Relaxed structures: Fm-3m Al(100) on Fd-3m ZnAl2O4(100)

4 cells of Al(100) on 1 of ZnAl2O4(100), with [01-1] along [011]; the film is strained by +1.3% and +1.3% in the plane and −1.3% along its normal. The learned potential PET-MAD placed the film on the substrate, for up to three pairs of terminations. DFT then relaxed up to 6 Å on each side of the interface, with the rest of the substrate held and the rest of the film rigid, and the same atoms of each slab alone.

The interface (42 Al, 36 O and 9 Zn atoms), relaxed in r2SCAN+rVV10:
87
Lattice="5.7 0 0 0 5.7 0 0 0 44.8" pbc="T T F"
O 1.222 3.282 7.285
O 4.199 5.044 7.776
Al 5.586 4.091 7.865
Zn 2.373 2.898 8.672
Al 4.188 5.674 9.498
O 5.65 1.139 9.579
O 0.074 4.367 9.64
O 2.756 1.27 9.705
Al 1.321 0.015 9.925
O 2.735 4.435 9.866
Zn 5.686 2.701 10.707
O 4.08 0.008 11.568
O 1.575 0.033 11.713
Al 2.866 1.433 11.731
Al 2.852 4.278 11.731
O 1.579 2.838 11.839
O 4.114 2.848 11.831
Zn 5.621 0 12.745
O 2.85 1.587 13.63
O 2.85 4.113 13.63
Al 1.425 2.85 13.744
Al 4.275 2.85 13.744
O 0 1.587 13.859
O 0 4.113 13.859
Zn 2.85 0 14.752
O 1.263 2.85 15.645
O 4.437 2.85 15.645
Al 0 1.425 15.759
Al 0 4.275 15.759
O 1.263 0 15.874
O 4.437 0 15.874
Zn 2.85 2.85 16.767
O 0 1.263 17.66
O 0 4.437 17.66
Al 1.425 0 17.775
Al 4.275 0 17.775
O 2.85 1.263 17.889
O 2.85 4.437 17.889
Zn 0 2.85 18.782
O 1.587 0 19.675
O 4.113 0 19.675
Al 2.85 1.425 19.79
Al 2.85 4.275 19.79
O 1.587 2.85 19.904
O 4.113 2.85 19.904
Zn 0.003 5.641 20.794
O 2.856 1.586 21.686
O 2.854 4.109 21.701
O 0.002 1.577 21.85
Al 4.27 2.848 21.807
Al 1.433 2.853 21.823
O 5.695 4.077 21.948
Zn 2.967 0.01 22.796
Al 0 1.334 23.66
O 1.258 2.76 23.739
O 4.432 2.772 23.773
Al 5.641 4.226 23.912
O 1.307 5.663 23.875
O 4.534 5.685 23.887
Zn 2.858 2.837 25.027
Al 1.909 5.245 25.523
O 0.331 4.37 25.763
O 2.555 1.115 25.975
Al 0.051 3.97 27.466
Al 3.017 1.168 27.679
Al 3.033 3.95 27.65
Al 0.018 1.247 27.762
Al 1.514 2.604 29.547
Al 1.51 5.417 29.487
Al 4.399 5.407 29.58
Al 4.394 2.584 29.684
Al 2.964 1.14 31.634
Al 2.952 4.006 31.634
Al 0.132 1.131 31.679
Al 0.127 3.995 31.655
Al 1.536 2.571 33.662
Al 4.386 2.571 33.662
Al 1.536 5.421 33.662
Al 4.386 5.421 33.662
Al 0.11 1.144 35.654
Al 2.96 1.144 35.654
Al 0.11 3.994 35.654
Al 2.96 3.994 35.654
Al 1.534 2.567 37.663
Al 4.384 2.567 37.663
Al 1.534 5.417 37.663
Al 4.384 5.417 37.663

The slab of Fd-3m ZnAl2O4(100) alone (18 Al, 36 O and 9 Zn atoms), relaxed in r2SCAN+rVV10:
63
Lattice="5.7 0 0 0 5.7 0 0 0 32" pbc="T T F"
O 1.222 3.282 6.537
O 4.199 5.044 7.029
Al 5.586 4.091 7.118
Zn 2.373 2.898 7.925
O 5.65 1.139 8.832
Al 4.188 5.674 8.751
O 0.074 4.367 8.893
O 2.756 1.27 8.958
O 2.735 4.435 9.119
Al 1.321 0.015 9.178
Zn 5.686 2.701 9.96
O 4.08 0.008 10.821
O 1.575 0.033 10.966
Al 2.866 1.433 10.983
Al 2.852 4.278 10.984
O 1.579 2.838 11.092
O 4.114 2.848 11.083
Zn 5.621 0 11.998
O 2.85 1.587 12.882
O 2.85 4.113 12.882
Al 1.425 2.85 12.997
Al 4.275 2.85 12.997
O 0 1.587 13.111
O 0 4.113 13.111
Zn 2.85 0 14.005
O 1.263 2.85 14.898
O 4.437 2.85 14.898
Al 0 1.425 15.012
Al 0 4.275 15.012
O 1.263 0 15.127
O 4.437 0 15.127
Zn 2.85 2.85 16.02
O 0 1.263 16.913
O 0 4.437 16.913
Al 1.425 0 17.027
Al 4.275 0 17.027
O 2.85 1.263 17.142
O 2.85 4.437 17.142
Zn 0 2.85 18.035
O 1.587 0 18.928
O 4.113 0 18.928
Al 2.85 1.425 19.043
Al 2.85 4.275 19.043
O 1.587 2.85 19.157
O 4.113 2.85 19.157
Zn 0 5.628 20.041
O 2.858 1.577 20.942
Al 1.415 2.833 21.044
O 2.851 4.118 20.962
O 5.633 1.567 21.088
Al 4.258 2.873 21.082
O 5.696 4.085 21.213
Zn 3.036 0.005 22.077
Al 5.651 1.339 22.893
O 1.254 2.711 22.873
O 1.325 0.091 23.12
O 4.439 2.791 23.119
Al 0.109 4.186 23.234
O 4.584 5.612 23.272
Zn 2.64 2.707 24.296
Al 1.894 5.626 24.82
O 1.175 4.09 24.935
O 2.62 1.262 25.464

The strained slab of Fm-3m Al(100) alone (24 Al atoms), relaxed in r2SCAN+rVV10:
24
Lattice="5.7 0 0 0 5.7 0 0 0 23.04" pbc="T T F"
Al 0.142 1.115 6.388
Al 2.992 1.115 6.388
Al 0.142 3.965 6.388
Al 2.992 3.965 6.388
Al 1.567 2.54 8.399
Al 4.417 2.54 8.399
Al 1.567 5.39 8.399
Al 4.417 5.39 8.399
Al 0.143 1.115 10.467
Al 2.993 1.115 10.467
Al 0.143 3.965 10.467
Al 2.993 3.965 10.467
Al 1.568 2.541 12.52
Al 4.418 2.541 12.52
Al 1.568 5.391 12.52
Al 4.418 5.391 12.52
Al 0.142 1.114 14.512
Al 2.992 1.114 14.512
Al 0.142 3.964 14.512
Al 2.992 3.964 14.512
Al 1.566 2.537 16.521
Al 4.416 2.537 16.521
Al 1.566 5.387 16.521
Al 4.416 5.387 16.521

The interface (42 Al, 36 O and 9 Zn atoms), relaxed in r2SCAN+rVV10:
87
Lattice="5.7 0 0 0 5.7 0 0 0 44.8" pbc="T T F"
O 1.256 3.025 7.274
O 4.095 4.468 7.784
Al 5.627 3.745 7.95
Zn 2.728 3.066 8.415
O 5.605 1.133 9.453
Al 4.187 5.597 9.512
O 2.794 1.261 9.596
O 0.087 4.39 9.608
Al 1.339 0.062 9.823
O 2.712 4.457 9.84
Zn 5.699 2.673 10.659
O 4.083 0.008 11.516
O 1.557 0.072 11.627
Al 2.865 1.448 11.641
Al 2.824 4.289 11.678
O 1.567 2.847 11.786
O 4.112 2.855 11.767
Zn 5.629 0.003 12.687
O 2.85 1.587 13.568
O 2.85 4.113 13.568
Al 1.425 2.85 13.682
Al 4.275 2.85 13.682
O 0 1.587 13.797
O 0 4.113 13.797
Zn 2.85 0 14.69
O 1.263 2.85 15.583
O 4.437 2.85 15.583
Al 0 1.425 15.697
Al 0 4.275 15.697
O 1.263 0 15.812
O 4.437 0 15.812
Zn 2.85 2.85 16.705
O 0 1.263 17.598
O 0 4.437 17.598
Al 1.425 0 17.713
Al 4.275 0 17.713
O 2.85 1.263 17.827
O 2.85 4.437 17.827
Zn 0 2.85 18.72
O 1.587 0 19.614
O 4.113 0 19.614
Al 2.85 1.425 19.728
Al 2.85 4.275 19.728
O 1.587 2.85 19.843
O 4.113 2.85 19.843
Zn 0 0.001 20.721
O 2.853 1.579 21.646
O 2.853 4.121 21.646
Al 1.44 2.85 21.746
Al 4.275 2.85 21.735
O 0.022 1.595 21.827
O 0.022 4.106 21.826
Zn 2.909 0 22.82
Al 5.668 1.401 23.69
O 1.232 2.851 23.681
O 4.45 2.851 23.654
Al 5.668 4.301 23.689
O 4.549 0.001 23.781
O 1.271 0 23.98
Zn 2.858 2.852 24.815
Al 1.76 0.001 25.756
O 2.905 1.335 25.947
O 2.907 4.369 25.946
Al 0.303 1.467 27.527
Al 0.304 4.243 27.529
Al 3.326 1.477 27.671
Al 3.327 4.229 27.671
Al 1.819 0.004 29.446
Al 4.726 0.005 29.528
Al 1.786 2.854 29.476
Al 4.723 2.854 29.631
Al 0.447 1.428 31.599
Al 3.276 1.424 31.566
Al 0.447 4.281 31.599
Al 3.276 4.286 31.565
Al 1.853 0.005 33.591
Al 4.703 0.005 33.591
Al 1.853 2.855 33.591
Al 4.703 2.855 33.591
Al 0.426 1.428 35.584
Al 3.276 1.428 35.584
Al 0.426 4.279 35.584
Al 3.276 4.279 35.584
Al 1.851 0.001 37.592
Al 4.701 0.001 37.592
Al 1.851 2.851 37.592
Al 4.701 2.851 37.592

The slab of Fd-3m ZnAl2O4(100) alone (18 Al, 36 O and 9 Zn atoms), relaxed in r2SCAN+rVV10:
63
Lattice="5.7 0 0 0 5.7 0 0 0 32" pbc="T T F"
O 1.256 3.025 6.562
O 4.095 4.468 7.071
Al 5.627 3.745 7.238
Zn 2.728 3.066 7.703
O 5.605 1.133 8.74
Al 4.187 5.597 8.799
O 2.794 1.261 8.884
O 0.087 4.39 8.896
Al 1.339 0.062 9.11
O 2.712 4.457 9.127
Zn 5.699 2.673 9.947
O 4.083 0.008 10.803
O 1.557 0.072 10.914
Al 2.865 1.448 10.929
Al 2.824 4.289 10.965
O 1.567 2.847 11.074
O 4.112 2.855 11.055
Zn 5.629 0.003 11.975
O 2.85 1.587 12.855
O 2.85 4.113 12.855
Al 1.425 2.85 12.97
Al 4.275 2.85 12.97
O 0 1.587 13.084
O 0 4.113 13.084
Zn 2.85 0 13.977
O 1.263 2.85 14.871
O 4.437 2.85 14.871
Al 0 1.425 14.985
Al 0 4.275 14.985
O 1.263 0 15.1
O 4.437 0 15.1
Zn 2.85 2.85 15.993
O 0 1.263 16.886
O 0 4.437 16.886
Al 1.425 0 17
Al 4.275 0 17
O 2.85 1.263 17.115
O 2.85 4.437 17.115
Zn 0 2.85 18.008
O 1.587 0 18.901
O 4.113 0 18.901
Al 2.85 1.425 19.016
Al 2.85 4.275 19.016
O 1.587 2.85 19.13
O 4.113 2.85 19.13
Zn 0 0.072 20.014
O 2.851 1.582 20.935
O 2.859 4.123 20.915
Al 1.415 2.867 21.017
Al 4.258 2.827 21.055
O 5.633 4.133 21.061
O 5.697 1.616 21.186
Zn 3.035 5.695 22.05
O 1.254 2.989 22.846
Al 5.651 4.361 22.865
O 4.439 2.91 23.092
O 1.325 5.609 23.093
O 4.585 0.089 23.244
Al 0.109 1.515 23.208
Zn 2.639 2.993 24.269
Al 1.892 0.075 24.793
O 1.172 1.611 24.909
O 2.619 4.439 25.437
